Relaxed crystal structures

RbNbCl6 (C2/c), relaxed in r2SCAN+rVV10:
{"group": "C2/c", "cell": {"a": 11.845, "b": 6.134, "c": 11.961, "beta": 101.54}, "sites": [["Rb", "4e", 0, 0.0978, 0.25], ["Nb", "4c", 0.25, 0.25, 0], ["Cl", "8f", 0.0775, 0.4018, 0.8945], ["Cl", "8f", 0.1464, 0.0632, 0.535], ["Cl", "8f", 0.2141, 0.4133, 0.1686]]}

NbICl3 (Immm), relaxed in r2SCAN+rVV10:
{"group": "Immm", "cell": {"a": 7.073, "b": 8.111, "c": 9.868}, "sites": [["Nb", "4e", 0.2242, 0, 0], ["I", "4i", 0, 0, 0.2279], ["Cl", "4j", 0.5, 0, 0.1666], ["Cl", "8n", 0.2418, 0.2854, 0]]}

Tl2Nb3Cl9 (C2/m), relaxed in r2SCAN+rVV10:
{"group": "C2/m", "cell": {"a": 10.651, "b": 15.555, "c": 9.506, "beta": 117.29}, "sites": [["Tl", "8j", 0.0991, 0.1537, 0.332], ["Nb", "4i", 0.3961, 0, 0.1387], ["Nb", "8j", 0.1354, 0.4065, 0.1427], ["Cl", "4g", 0, 0.2788, 0], ["Cl", "4i", 0.1762, 0, 0.6615], ["Cl", "4i", 0.2651, 0, 0.3075], ["Cl", "8j", 0.0373, 0.3883, 0.3296], ["Cl", "8j", 0.1939, 0.2131, 0.6767], ["Cl", "8j", 0.2184, 0.1113, 0.9947]]}

CsNbCl6 (C2/c), relaxed in r2SCAN+rVV10:
{"group": "C2/c", "cell": {"a": 12.072, "b": 6.224, "c": 12.191, "beta": 101.36}, "sites": [["Cs", "4e", 0, 0.1054, 0.25], ["Nb", "4c", 0.25, 0.25, 0], ["Cl", "8f", 0.0794, 0.3947, 0.8971], ["Cl", "8f", 0.1508, 0.0597, 0.538], ["Cl", "8f", 0.2147, 0.4159, 0.1645]]}
